Relaxed structures from a DFT study of these cases:
- a 2-atom Sn cluster on hydroxylated α-Al2O3(0001), with 15.3 bridging OH per nm²
- a single Sn adatom on hydroxylated α-Al2O3(0001), with 15.3 bridging OH per nm²
- a 3-atom Sn cluster on hydroxylated α-Al2O3(0001), with 15.3 bridging OH per nm²
- a 4-atom Sn cluster on hydroxylated α-Al2O3(0001), with 15.3 bridging OH per nm²
- a 5-atom Sn cluster on hydroxylated α-Al2O3(0001), with 15.3 bridging OH per nm²
- a 6-atom Sn cluster on hydroxylated α-Al2O3(0001), with 15.3 bridging OH per nm²

They can include metastable forms and reference structures, such as a clean host or a free molecule. Learned potentials proposed many of the starting structures, and made any amorphous part.

A slab (Al49H21O84Sn4), relaxed in r2SCAN+rVV10 with the first 35 atoms held:
158
Lattice="12.5758 0 0 -6.2879 10.891 0 0 0 26" pbc="T T F"
Al 0.001 0 2
Al 8.085 1.556 2
Al 3.594 3.112 2
Al -0.897 4.668 2
Al 7.187 6.224 2
Al 2.696 7.78 2
Al -1.796 9.336 2
O 11.002 0.59 2.137
O 1.299 1.069 2.137
O 3.871 1.453 2.137
O 6.511 2.146 2.137
O 9.383 2.625 2.137
O -0.621 3.009 2.137
O 2.019 3.702 2.137
O 4.892 4.181 2.137
O 7.464 4.565 2.137
O -2.472 5.258 2.137
O 0.401 5.737 2.137
O 2.972 6.121 2.137
O 5.612 6.814 2.137
O -4.091 7.293 2.137
O -1.519 7.677 2.137
O 1.121 8.369 2.137
O 3.994 8.848 2.137
O 6.565 9.233 2.137
O -3.37 9.925 2.137
O -0.498 10.404 2.137
O 2.074 10.788 2.137
Al 5.39 1.038 3.002
Al 0.899 2.594 3.002
Al 8.984 4.149 3.002
Al 4.492 5.705 3.002
Al 0.001 7.261 3.002
Al -4.49 8.817 3.002
Al 3.594 10.373 3.002
Al 2.697 0.519 3.278
Al 10.779 2.075 3.277
Al 6.288 3.631 3.277
Al 1.798 5.188 3.278
Al -2.694 6.743 3.277
Al 5.39 8.297 3.28
Al 0.898 9.854 3.279
O 4.277 0.063 4.28
O 6.79 0.558 4.276
O 9.6 0.933 4.282
O -0.216 1.617 4.282
O 2.296 2.112 4.279
O 5.105 2.487 4.276
O 7.868 3.177 4.276
O 10.383 3.672 4.275
O 0.613 4.042 4.276
O 3.378 4.732 4.278
O 5.891 5.228 4.275
O 8.698 5.601 4.277
O -1.114 6.289 4.275
O 1.4 6.784 4.277
O 4.207 7.157 4.278
O 6.971 7.845 4.28
O -3.091 8.339 4.278
O -0.285 8.711 4.28
O 2.48 9.4 4.28
O 4.992 9.899 4.284
O -4.774 10.27 4.28
Al 8.082 1.556 5.149
Al -0.898 4.669 5.142
Al -6.283 10.888 5.15
Al 3.596 3.11 5.153
Al 7.186 6.222 5.153
Al 2.697 7.779 5.156
Al -1.795 9.333 5.157
Al 5.386 1.033 5.611
Al 0.9 2.592 5.607
Al 8.978 4.156 5.607
Al 4.489 5.704 5.609
Al -0.002 7.264 5.609
Al -4.49 8.814 5.611
Al 3.59 10.374 5.615
O 8.363 0.121 6.469
O 11.186 0.486 6.5
O 1.106 0.966 6.485
O 3.869 1.673 6.465
O 6.69 2.03 6.465
O 9.188 2.522 6.453
O -0.621 3.215 6.463
O 2.206 3.586 6.459
O 4.706 4.073 6.463
O 7.462 4.788 6.463
O -2.284 5.152 6.459
O 0.214 5.63 6.456
O 2.973 6.346 6.462
O 5.794 6.7 6.466
O 8.297 7.187 6.468
O -1.519 7.893 6.472
O 1.305 8.255 6.471
O 3.807 8.746 6.469
O 6.561 9.456 6.459
O -3.183 9.809 6.468
O -0.683 10.296 6.469
Al 2.709 0.514 7.399
Al 10.75 2.084 7.377
Al 6.286 3.627 7.392
Al 1.807 5.183 7.382
Al -2.698 6.739 7.399
Al 5.387 8.29 7.391
Al 0.901 9.849 7.4
Al 8.053 1.571 7.716
Al 3.572 3.129 7.725
Al -0.905 4.687 7.698
Al 7.161 6.239 7.723
Al 2.671 7.795 7.731
Al -1.813 9.349 7.73
Al 6.282 10.889 7.715
O -2.046 3.558 8.547
O 0.632 4.196 8.533
O 6.936 0.441 8.61
O 9.602 1.127 8.588
O 2.436 1.998 8.602
O 5.111 2.652 8.567
O 7.66 3.095 8.617
H 8.405 3.719 8.648
O 3.171 4.652 8.618
O 6.037 5.108 8.608
O 8.704 5.767 8.572
O -1.309 6.191 8.646
O 1.541 6.659 8.603
O 4.215 7.326 8.568
O 6.761 7.764 8.622
O -2.944 8.218 8.609
H 7.518 8.373 8.645
O -0.274 8.872 8.574
O 2.271 9.317 8.633
O 5.149 9.785 8.614
O -4.754 10.421 8.554
O -2.217 10.871 8.631
H 4.822 0.596 8.667
O -0.374 1.537 8.717
H 0.373 2.172 8.651
H 3.926 5.263 8.655
H -0.561 6.816 8.666
H 3.023 9.93 8.678
H -1.73 3.391 9.446
H 0.796 4.469 9.442
H 6.415 4.833 9.448
H 5.525 9.489 9.449
H 7.312 0.179 9.454
H 9.637 1.489 9.482
H 2.776 1.748 9.465
H 5.274 2.897 9.478
H 8.836 6.017 9.489
H 1.893 6.379 9.453
H 4.382 7.555 9.483
H -2.6 7.966 9.472
H -0.11 9.111 9.486
H -4.557 10.562 9.481
Sn -0.486 1.092 11.094
Sn -1.533 5.755 11.719
Sn 10.108 3.087 11.893
Sn 0.38 3.711 11.889

A slab (Al49H21O84Sn4), relaxed in r2SCAN+rVV10 with the first 35 atoms held:
158
Lattice="12.5758 0 0 -6.2879 10.891 0 0 0 26" pbc="T T F"
Al 0.001 0 2
Al 8.085 1.556 2
Al 3.594 3.112 2
Al -0.897 4.668 2
Al 7.187 6.224 2
Al 2.696 7.78 2
Al -1.796 9.336 2
O 11.002 0.59 2.137
O 1.299 1.069 2.137
O 3.871 1.453 2.137
O 6.511 2.146 2.137
O 9.383 2.625 2.137
O -0.621 3.009 2.137
O 2.019 3.702 2.137
O 4.892 4.181 2.137
O 7.464 4.565 2.137
O -2.472 5.258 2.137
O 0.401 5.737 2.137
O 2.972 6.121 2.137
O 5.612 6.814 2.137
O -4.091 7.293 2.137
O -1.519 7.677 2.137
O 1.121 8.369 2.137
O 3.994 8.848 2.137
O 6.565 9.233 2.137
O -3.37 9.925 2.137
O -0.498 10.404 2.137
O 2.074 10.788 2.137
Al 5.39 1.038 3.002
Al 0.899 2.594 3.002
Al 8.984 4.149 3.002
Al 4.492 5.705 3.002
Al 0.001 7.261 3.002
Al -4.49 8.817 3.002
Al 3.594 10.373 3.002
Al 2.694 0.521 3.276
Al 10.78 2.076 3.279
Al 6.29 3.631 3.277
Al 1.797 5.188 3.279
Al -2.694 6.74 3.279
Al 5.389 8.297 3.279
Al 0.901 9.854 3.278
O 4.274 0.063 4.277
O 6.791 0.558 4.275
O 9.6 0.93 4.277
O -0.215 1.622 4.279
O 2.296 2.116 4.275
O 5.108 2.489 4.271
O 7.872 3.174 4.279
O 10.382 3.673 4.277
O 0.611 4.047 4.277
O 3.378 4.734 4.275
O 5.891 5.228 4.275
O 8.697 5.602 4.279
O -1.117 6.291 4.283
O 1.397 6.784 4.278
O 4.207 7.156 4.277
O 6.971 7.845 4.283
O -3.095 8.342 4.284
O -0.287 8.711 4.278
O 2.481 9.398 4.279
O 4.998 9.892 4.28
O -4.777 10.267 4.282
Al 3.596 3.114 5.146
Al -1.793 9.338 5.143
Al 0 0.003 5.15
Al 8.092 1.551 5.155
Al -0.899 4.667 5.159
Al 7.184 6.219 5.154
Al 2.695 7.776 5.157
Al 5.399 1.042 5.6
Al 0.895 2.603 5.61
Al 8.981 4.143 5.612
Al 4.485 5.705 5.611
Al -0.005 7.263 5.613
Al -4.496 8.814 5.607
Al 3.595 10.367 5.614
O 3.879 1.684 6.438
O 8.366 0.116 6.465
O 11.195 0.471 6.466
O 1.113 0.959 6.466
O 6.703 2.026 6.46
O 9.205 2.514 6.468
O -0.621 3.234 6.469
O 2.204 3.6 6.453
O 4.709 4.075 6.458
O 7.459 4.777 6.463
O -2.294 5.144 6.47
O 0.204 5.636 6.471
O 2.966 6.346 6.462
O 5.793 6.694 6.471
O 8.288 7.187 6.476
O -1.538 7.909 6.469
O 1.3 8.257 6.469
O 3.812 8.739 6.47
O 6.58 9.444 6.491
O -3.204 9.832 6.49
O -0.683 10.298 6.457
Al 2.711 0.578 7.36
Al 10.792 2.07 7.398
Al 6.289 3.603 7.398
Al 1.792 5.191 7.397
Al -2.71 6.74 7.384
Al 5.39 8.282 7.41
Al 0.908 9.849 7.401
Al 12.564 0.002 7.715
Al 8.076 1.565 7.726
Al 3.579 3.158 7.715
Al -0.927 4.701 7.737
Al 7.143 6.191 7.723
Al 2.673 7.798 7.73
Al -1.797 9.366 7.698
O 2.431 2.023 8.54
O 5.106 2.632 8.542
O 4.102 0.013 8.608
O 6.928 0.443 8.589
H 4.848 0.646 8.603
O 9.62 1.092 8.568
O -0.394 1.524 8.625
H 0.354 2.147 8.642
O 7.666 3.081 8.625
O -2.038 3.551 8.618
O 0.615 4.223 8.568
O 3.163 4.663 8.62
O 6.018 5.07 8.598
O 8.704 5.783 8.562
O -1.354 6.24 8.619
O 1.532 6.676 8.6
O 4.209 7.318 8.573
O -3.02 8.305 8.603
O -0.288 8.876 8.566
O 2.269 9.318 8.626
O 5.159 9.768 8.599
H 8.42 3.692 8.658
H 3.91 5.283 8.666
H -0.599 6.852 8.663
O 6.723 7.68 8.67
H -4.306 9.649 8.664
H 3.013 9.943 8.661
O -4.739 10.523 8.689
H 7.563 8.133 8.79
H 2.718 1.76 9.425
H 7.216 0.203 9.474
H 9.773 1.324 9.485
H 5.225 2.801 9.481
H -1.66 3.28 9.459
H 0.817 4.392 9.488
H 6.337 4.804 9.464
H 8.904 5.919 9.488
H 1.877 6.407 9.455
H 4.385 7.54 9.488
H -2.698 8.079 9.485
H -0.14 9.093 9.49
H 5.446 9.564 9.497
Sn -5.062 10.669 11.102
Sn -2.184 10.537 11.312
Sn 2.651 2.129 12.044
Sn 5.385 1.921 12.391

A slab (Al49H21O84Sn4), relaxed in r2SCAN+rVV10 with the first 35 atoms held:
158
Lattice="12.5758 0 0 -6.2879 10.891 0 0 0 26" pbc="T T F"
Al 0.001 0 2
Al 8.085 1.556 2
Al 3.594 3.112 2
Al -0.897 4.668 2
Al 7.187 6.224 2
Al 2.696 7.78 2
Al -1.796 9.336 2
O 11.002 0.59 2.137
O 1.299 1.069 2.137
O 3.871 1.453 2.137
O 6.511 2.146 2.137
O 9.383 2.625 2.137
O -0.621 3.009 2.137
O 2.019 3.702 2.137
O 4.892 4.181 2.137
O 7.464 4.565 2.137
O -2.472 5.258 2.137
O 0.401 5.737 2.137
O 2.972 6.121 2.137
O 5.612 6.814 2.137
O -4.091 7.293 2.137
O -1.519 7.677 2.137
O 1.121 8.369 2.137
O 3.994 8.848 2.137
O 6.565 9.233 2.137
O -3.37 9.925 2.137
O -0.498 10.404 2.137
O 2.074 10.788 2.137
Al 5.39 1.038 3.002
Al 0.899 2.594 3.002
Al 8.984 4.149 3.002
Al 4.492 5.705 3.002
Al 0.001 7.261 3.002
Al -4.49 8.817 3.002
Al 3.594 10.373 3.002
Al 2.694 0.518 3.28
Al 10.781 2.074 3.28
Al 6.289 3.633 3.278
Al 1.797 5.187 3.28
Al -2.694 6.742 3.279
Al 5.39 8.3 3.281
Al 0.899 9.853 3.279
O 4.276 0.065 4.278
O 6.787 0.56 4.28
O 9.595 0.931 4.279
O -0.214 1.622 4.279
O 2.3 2.117 4.282
O 5.107 2.49 4.279
O 7.868 3.178 4.279
O 10.383 3.67 4.275
O 0.62 4.043 4.281
O 3.378 4.735 4.282
O 5.888 5.227 4.279
O 8.701 5.599 4.276
O -1.112 6.287 4.279
O 1.4 6.783 4.279
O 4.205 7.157 4.281
O 6.97 7.845 4.279
O -3.093 8.336 4.275
O -0.285 8.712 4.278
O 2.477 9.404 4.281
O 4.99 9.894 4.279
O -4.775 10.267 4.277
Al 8.086 1.558 5.147
Al 3.598 3.115 5.147
Al -1.8 9.332 5.147
Al 0.001 -0.001 5.154
Al -0.894 4.662 5.15
Al 7.189 6.223 5.155
Al 2.693 7.781 5.154
Al 5.391 1.034 5.604
Al 0.904 2.592 5.617
Al 8.985 4.152 5.607
Al 4.49 5.714 5.61
Al -0.003 7.258 5.61
Al -4.5 8.813 5.612
Al 3.588 10.375 5.614
O 8.348 0.128 6.471
O 11.184 0.478 6.467
O 1.114 0.959 6.461
O 3.878 1.66 6.461
O 6.688 2.044 6.472
O 9.206 2.517 6.455
O -0.615 3.23 6.463
O 2.22 3.595 6.483
O 4.703 4.079 6.474
O 7.466 4.798 6.452
O -2.283 5.136 6.464
O 0.217 5.626 6.461
O 2.97 6.337 6.476
O 5.796 6.709 6.464
O 8.301 7.184 6.464
O -1.526 7.888 6.459
O 1.302 8.262 6.459
O 3.8 8.744 6.467
O 6.56 9.456 6.463
O -3.19 9.805 6.463
O -0.693 10.296 6.469
Al 2.689 0.501 7.392
Al 10.79 2.07 7.394
Al 6.309 3.67 7.388
Al 1.79 5.191 7.391
Al -2.696 6.717 7.396
Al 5.388 8.301 7.401
Al 0.885 9.854 7.383
Al 12.555 0.015 7.729
Al 8.083 1.595 7.707
Al 3.609 3.086 7.709
Al -0.911 4.676 7.721
Al 7.17 6.26 7.732
Al 2.668 7.817 7.728
Al -1.837 9.306 7.712
H 4.01 5.266 8.547
O 6.868 0.514 8.605
O 9.595 1.098 8.572
O -0.424 1.538 8.623
O 2.473 1.988 8.577
O 5.151 2.731 8.633
O 7.68 3.114 8.595
O -2.035 3.55 8.607
O 0.643 4.218 8.574
O 6.021 5.136 8.576
O 8.704 5.748 8.563
O -1.316 6.194 8.622
O 1.538 6.674 8.581
H -0.565 6.811 8.64
O 4.205 7.334 8.564
O 6.76 7.774 8.628
O -2.96 8.189 8.597
O -0.282 8.894 8.562
O 2.242 9.348 8.62
O 5.129 9.784 8.602
O -4.772 10.44 8.578
O -2.253 10.8 8.647
H 4.868 0.38 8.745
H 5.593 1.871 8.688
H 0.331 2.148 8.669
H 8.423 3.738 8.651
O 3.254 4.649 8.665
H 7.504 8.398 8.668
H 2.996 9.961 8.661
H 7.194 0.268 9.477
H 9.757 1.349 9.481
H 2.794 1.733 9.456
H -1.67 3.278 9.453
H 0.733 4.444 9.504
H 6.266 4.823 9.453
H 8.869 5.966 9.48
H 1.779 6.517 9.502
H 4.363 7.52 9.491
H -2.622 7.952 9.464
H -0.112 9.065 9.488
H 5.48 9.52 9.456
H -4.614 10.711 9.486
Sn 3.227 4.915 11.071
Sn 5.158 2.813 11.395
Sn 4.036 0.276 12.011
Sn 2.247 2.374 11.957

A slab (Al49H21O84Sn4), relaxed in r2SCAN+rVV10 with the first 35 atoms held:
158
Lattice="12.5758 0 0 -6.2879 10.891 0 0 0 26" pbc="T T F"
Al 0.001 0 2
Al 8.085 1.556 2
Al 3.594 3.112 2
Al -0.897 4.668 2
Al 7.187 6.224 2
Al 2.696 7.78 2
Al -1.796 9.336 2
O 11.002 0.59 2.137
O 1.299 1.069 2.137
O 3.871 1.453 2.137
O 6.511 2.146 2.137
O 9.383 2.625 2.137
O -0.621 3.009 2.137
O 2.019 3.702 2.137
O 4.892 4.181 2.137
O 7.464 4.565 2.137
O -2.472 5.258 2.137
O 0.401 5.737 2.137
O 2.972 6.121 2.137
O 5.612 6.814 2.137
O -4.091 7.293 2.137
O -1.519 7.677 2.137
O 1.121 8.369 2.137
O 3.994 8.848 2.137
O 6.565 9.233 2.137
O -3.37 9.925 2.137
O -0.498 10.404 2.137
O 2.074 10.788 2.137
Al 5.39 1.038 3.002
Al 0.899 2.594 3.002
Al 8.984 4.149 3.002
Al 4.492 5.705 3.002
Al 0.001 7.261 3.002
Al -4.49 8.817 3.002
Al 3.594 10.373 3.002
Al 2.696 0.518 3.282
Al 10.778 2.076 3.281
Al 6.291 3.631 3.282
Al 1.797 5.187 3.28
Al -2.696 6.744 3.28
Al 5.392 8.297 3.282
Al 0.899 9.854 3.281
O 4.278 0.067 4.281
O 6.793 0.557 4.277
O 9.598 0.932 4.283
O -0.218 1.624 4.282
O 2.296 2.117 4.281
O 5.108 2.488 4.282
O 7.87 3.176 4.279
O 10.381 3.671 4.276
O 0.616 4.043 4.28
O 3.379 4.73 4.283
O 5.891 5.224 4.281
O 8.697 5.6 4.278
O -1.115 6.292 4.274
O 1.403 6.782 4.274
O 4.208 7.154 4.282
O 6.968 7.847 4.282
O -3.094 8.34 4.275
O -0.282 8.713 4.277
O 2.483 9.399 4.28
O 4.991 9.895 4.282
O -4.778 10.27 4.278
Al 0.001 0.003 5.146
Al 3.598 3.107 5.144
Al -0.904 4.672 5.144
Al 2.696 7.778 5.147
Al 8.085 1.557 5.156
Al 7.19 6.224 5.162
Al -1.797 9.334 5.155
Al 5.395 1.03 5.616
Al 0.892 2.599 5.612
Al 8.981 4.155 5.613
Al 4.502 5.698 5.609
Al -0.006 7.269 5.605
Al -4.494 8.817 5.615
Al 3.596 10.37 5.613
O 0.218 5.632 6.438
O 8.371 0.098 6.476
O 11.185 0.488 6.477
O 1.113 0.968 6.464
O 3.861 1.673 6.463
O 6.707 2.017 6.464
O 9.194 2.522 6.47
O -0.631 3.243 6.461
O 2.213 3.598 6.479
O 4.711 4.07 6.48
O 7.467 4.778 6.47
O -2.289 5.156 6.464
O 2.975 6.322 6.471
O 5.803 6.69 6.465
O 8.294 7.189 6.461
O -1.519 7.91 6.454
O 1.314 8.248 6.46
O 3.811 8.734 6.475
O 6.554 9.462 6.469
O -3.187 9.818 6.456
O -0.675 10.295 6.467
Al 2.693 0.503 7.394
Al 10.771 2.109 7.391
Al 6.321 3.614 7.401
Al 1.778 5.188 7.365
Al -2.692 6.772 7.401
Al 5.399 8.28 7.383
Al 0.905 9.829 7.402
Al 12.564 0.018 7.708
Al 8.083 1.521 7.732
Al 3.608 3.104 7.704
Al -0.901 4.708 7.707
Al 7.194 6.233 7.747
Al 2.678 7.761 7.718
Al -1.81 9.363 7.731
O -0.378 1.582 8.548
O 5.134 2.63 8.541
O 0.649 4.218 8.537
O 4.065 0.008 8.596
O 6.959 0.405 8.613
H 4.809 0.631 8.639
O 9.635 1.232 8.638
O 2.448 2.027 8.645
H 1.534 2.377 8.621
O 7.654 3.035 8.634
O -2.094 3.641 8.604
O 6.058 5.098 8.605
H 3.989 5.279 8.571
O 8.731 5.903 8.63
O -1.296 6.228 8.592
O 1.537 6.644 8.567
H -0.569 6.869 8.63
O 4.228 7.314 8.552
O 6.75 7.779 8.605
O -2.961 8.261 8.571
O -0.274 8.869 8.569
O 5.09 9.826 8.631
O -4.778 10.452 8.568
H 8.489 3.512 8.701
O 3.24 4.652 8.677
H 7.516 8.375 8.661
O 2.261 9.249 8.657
H 3.098 9.721 8.719
H 10.047 0.39 8.852
H 9.15 5.086 8.91
H -2.767 7.926 9.448
H 7.299 0.182 9.482
H -0.487 1.63 9.506
H 5.296 2.732 9.482
H -1.847 3.377 9.498
H 0.718 4.488 9.463
H 6.363 4.866 9.486
H 1.689 6.491 9.502
H 4.423 7.408 9.485
H -0.128 9.103 9.485
H 5.454 9.534 9.474
H -4.589 10.672 9.486
Sn 2.911 1.765 11.08
Sn 3.34 4.618 11.068
Sn 0.709 3.661 11.894
Sn 0.42 0.954 12.23

A slab (Al49H21O84Sn4), relaxed in r2SCAN+rVV10 with the first 35 atoms held:
158
Lattice="12.5758 0 0 -6.2879 10.891 0 0 0 26" pbc="T T F"
Al 0.001 0 2
Al 8.085 1.556 2
Al 3.594 3.112 2
Al -0.897 4.668 2
Al 7.187 6.224 2
Al 2.696 7.78 2
Al -1.796 9.336 2
O 11.002 0.59 2.137
O 1.299 1.069 2.137
O 3.871 1.453 2.137
O 6.511 2.146 2.137
O 9.383 2.625 2.137
O -0.621 3.009 2.137
O 2.019 3.702 2.137
O 4.892 4.181 2.137
O 7.464 4.565 2.137
O -2.472 5.258 2.137
O 0.401 5.737 2.137
O 2.972 6.121 2.137
O 5.612 6.814 2.137
O -4.091 7.293 2.137
O -1.519 7.677 2.137
O 1.121 8.369 2.137
O 3.994 8.848 2.137
O 6.565 9.233 2.137
O -3.37 9.925 2.137
O -0.498 10.404 2.137
O 2.074 10.788 2.137
Al 5.39 1.038 3.002
Al 0.899 2.594 3.002
Al 8.984 4.149 3.002
Al 4.492 5.705 3.002
Al 0.001 7.261 3.002
Al -4.49 8.817 3.002
Al 3.594 10.373 3.002
Al 2.695 0.519 3.28
Al 10.778 2.076 3.281
Al 6.291 3.63 3.28
Al 1.796 5.188 3.279
Al -2.695 6.743 3.28
Al 5.391 8.297 3.28
Al 0.9 9.853 3.281
O 4.275 0.066 4.282
O 6.793 0.555 4.277
O 9.601 0.93 4.283
O -0.218 1.623 4.283
O 2.296 2.113 4.276
O 5.109 2.484 4.277
O 7.87 3.174 4.28
O 10.381 3.671 4.277
O 0.612 4.043 4.278
O 3.379 4.729 4.276
O 5.893 5.224 4.275
O 8.697 5.601 4.279
O -1.119 6.293 4.277
O 1.399 6.782 4.272
O 4.21 7.154 4.278
O 6.969 7.846 4.281
O -3.095 8.341 4.278
O -0.285 8.711 4.278
O 2.483 9.397 4.28
O 4.994 9.893 4.283
O -4.779 10.269 4.283
Al 3.595 3.107 5.14
Al -0.903 4.672 5.149
Al 2.695 7.773 5.147
Al -0.002 0.004 5.151
Al 8.089 1.553 5.156
Al 7.187 6.222 5.155
Al -1.797 9.335 5.151
Al 5.396 1.032 5.611
Al 0.889 2.602 5.609
Al 8.983 4.148 5.613
Al 4.497 5.695 5.605
Al -0.008 7.266 5.608
Al -4.494 8.816 5.61
Al 3.6 10.364 5.614
O 0.212 5.632 6.441
O 2.969 6.329 6.449
O 8.374 0.095 6.474
O 11.195 0.475 6.481
O 1.113 0.972 6.47
O 3.866 1.683 6.46
O 6.707 2.01 6.466
O 9.2 2.516 6.47
O -0.632 3.241 6.464
O 2.209 3.592 6.46
O 4.722 4.064 6.458
O 7.465 4.769 6.469
O -2.293 5.155 6.464
O 5.803 6.683 6.459
O 8.288 7.191 6.469
O -1.531 7.915 6.462
O 1.309 8.248 6.459
O 3.812 8.732 6.475
O 6.561 9.447 6.478
O -3.194 9.823 6.468
O -0.673 10.292 6.459
Al 2.701 0.537 7.382
Al 10.783 2.101 7.394
Al 6.315 3.594 7.402
Al 1.79 5.183 7.374
Al -2.702 6.768 7.385
Al 5.394 8.27 7.382
Al 0.909 9.828 7.401
Al 8.093 1.518 7.734
Al 3.614 3.139 7.698
Al -0.901 4.714 7.718
Al 7.173 6.19 7.733
Al 2.668 7.75 7.718
Al -1.8 9.379 7.72
Al -6.272 10.886 7.717
O 0.64 4.218 8.541
O 4.225 7.313 8.542
O 4.086 0.036 8.568
O 6.961 0.403 8.603
H 4.835 0.656 8.613
O 9.646 1.221 8.637
O -0.369 1.56 8.558
O 2.44 2.058 8.639
H 1.534 2.434 8.599
O 5.12 2.628 8.557
O 7.662 3.032 8.628
O -2.09 3.636 8.606
O 3.204 4.659 8.609
O 6.043 5.071 8.598
H 3.95 5.287 8.6
O 8.722 5.92 8.623
O -1.32 6.251 8.585
O 1.53 6.641 8.568
H -0.573 6.869 8.634
O 6.729 7.721 8.627
O -3.01 8.321 8.605
O -0.284 8.87 8.566
O 5.118 9.808 8.635
O -4.744 10.566 8.635
H 8.493 3.519 8.683
H 7.576 8.177 8.695
O 2.254 9.242 8.653
H 3.091 9.711 8.728
H 10.049 0.368 8.826
H -4.31 9.742 8.884
H 9.144 5.126 8.959
H 7.269 0.187 9.486
H -0.528 1.565 9.507
H 5.233 2.853 9.486
H -1.839 3.387 9.503
H 0.752 4.483 9.469
H 6.307 4.857 9.497
H 1.752 6.409 9.479
H 4.409 7.365 9.48
H -2.746 7.947 9.451
H -0.11 9.053 9.49
H 5.48 9.503 9.474
Sn 2.744 1.468 10.885
Sn 3.219 4.345 11.356
Sn 0.554 3.186 11.807
Sn 1.016 5.857 12.327

A slab (Al49H21O84Sn4), relaxed in r2SCAN+rVV10 with the first 35 atoms held:
158
Lattice="12.5758 0 0 -6.2879 10.891 0 0 0 26" pbc="T T F"
Al 0.001 0 2
Al 8.085 1.556 2
Al 3.594 3.112 2
Al -0.897 4.668 2
Al 7.187 6.224 2
Al 2.696 7.78 2
Al -1.796 9.336 2
O 11.002 0.59 2.137
O 1.299 1.069 2.137
O 3.871 1.453 2.137
O 6.511 2.146 2.137
O 9.383 2.625 2.137
O -0.621 3.009 2.137
O 2.019 3.702 2.137
O 4.892 4.181 2.137
O 7.464 4.565 2.137
O -2.472 5.258 2.137
O 0.401 5.737 2.137
O 2.972 6.121 2.137
O 5.612 6.814 2.137
O -4.091 7.293 2.137
O -1.519 7.677 2.137
O 1.121 8.369 2.137
O 3.994 8.848 2.137
O 6.565 9.233 2.137
O -3.37 9.925 2.137
O -0.498 10.404 2.137
O 2.074 10.788 2.137
Al 5.39 1.038 3.002
Al 0.899 2.594 3.002
Al 8.984 4.149 3.002
Al 4.492 5.705 3.002
Al 0.001 7.261 3.002
Al -4.49 8.817 3.002
Al 3.594 10.373 3.002
Al 2.695 0.52 3.281
Al 10.778 2.076 3.281
Al 6.291 3.631 3.281
Al 1.797 5.188 3.28
Al -2.695 6.743 3.28
Al 5.391 8.297 3.281
Al 0.9 9.854 3.282
O 4.276 0.068 4.283
O 6.794 0.556 4.278
O 9.601 0.93 4.284
O -0.217 1.624 4.283
O 2.296 2.115 4.278
O 5.108 2.486 4.279
O 7.871 3.175 4.281
O 10.381 3.672 4.277
O 0.613 4.044 4.278
O 3.38 4.731 4.279
O 5.893 5.225 4.276
O 8.697 5.602 4.279
O -1.118 6.294 4.277
O 1.4 6.783 4.273
O 4.21 7.155 4.279
O 6.969 7.848 4.282
O -3.095 8.342 4.279
O -0.284 8.712 4.278
O 2.484 9.398 4.281
O 4.995 9.893 4.284
O -4.779 10.271 4.283
Al 3.595 3.109 5.144
Al -0.902 4.674 5.15
Al 2.696 7.774 5.15
Al -0.002 0.006 5.152
Al 8.089 1.554 5.158
Al 7.187 6.223 5.156
Al -1.796 9.336 5.152
Al 5.397 1.034 5.613
Al 0.89 2.605 5.61
Al 8.984 4.149 5.613
Al 4.498 5.697 5.609
Al -0.006 7.268 5.609
Al -4.494 8.819 5.611
Al 3.601 10.366 5.616
O 0.215 5.633 6.442
O 8.374 0.097 6.475
O 11.195 0.477 6.481
O 1.113 0.974 6.47
O 3.868 1.687 6.464
O 6.707 2.012 6.468
O 9.2 2.518 6.47
O -0.631 3.243 6.464
O 2.21 3.594 6.463
O 4.723 4.068 6.464
O 7.467 4.772 6.469
O -2.292 5.157 6.464
O 2.971 6.332 6.454
O 5.802 6.685 6.465
O 8.289 7.193 6.468
O -1.53 7.917 6.462
O 1.31 8.249 6.462
O 3.813 8.735 6.479
O 6.563 9.449 6.481
O -3.193 9.825 6.469
O -0.672 10.294 6.46
Al 2.702 0.541 7.382
Al 10.784 2.103 7.394
Al 6.317 3.598 7.405
Al 1.791 5.186 7.381
Al -2.7 6.771 7.384
Al 5.396 8.273 7.388
Al 0.91 9.83 7.403
Al 8.093 1.519 7.735
Al 3.615 3.146 7.706
Al -0.901 4.715 7.718
Al 7.177 6.195 7.733
Al 2.671 7.754 7.722
Al -1.799 9.383 7.722
Al -6.272 10.889 7.718
O 0.639 4.219 8.544
O 4.086 0.039 8.57
O 6.959 0.407 8.603
H 4.834 0.659 8.619
O 9.646 1.223 8.638
O -0.371 1.562 8.557
O 2.439 2.061 8.644
H 1.535 2.441 8.604
O 5.12 2.636 8.568
O 7.666 3.034 8.63
O -2.092 3.639 8.606
O 3.197 4.661 8.614
O 6.054 5.073 8.606
H 3.941 5.29 8.627
O 8.728 5.921 8.622
O -1.318 6.253 8.583
O 1.531 6.647 8.576
H -0.567 6.869 8.628
O 4.226 7.314 8.552
O 6.733 7.725 8.629
O -3.009 8.324 8.605
O -0.283 8.873 8.566
O 5.121 9.811 8.64
O -4.743 10.57 8.637
H 8.499 3.517 8.684
H 7.581 8.179 8.7
O 2.255 9.247 8.655
H 3.09 9.72 8.731
H 10.053 0.375 8.839
H -4.31 9.744 8.882
H 9.151 5.124 8.95
H 7.263 0.19 9.488
H -0.532 1.565 9.507
H 5.234 2.87 9.494
H -1.84 3.391 9.504
H 0.745 4.475 9.475
H 6.369 4.848 9.486
H 1.76 6.413 9.484
H 4.406 7.39 9.49
H -2.744 7.949 9.452
H -0.106 9.053 9.489
H 5.482 9.512 9.481
Sn 2.727 1.435 10.879
Sn 3.084 4.311 11.415
Sn 0.446 3.061 11.781
Sn 0.822 5.742 12.339
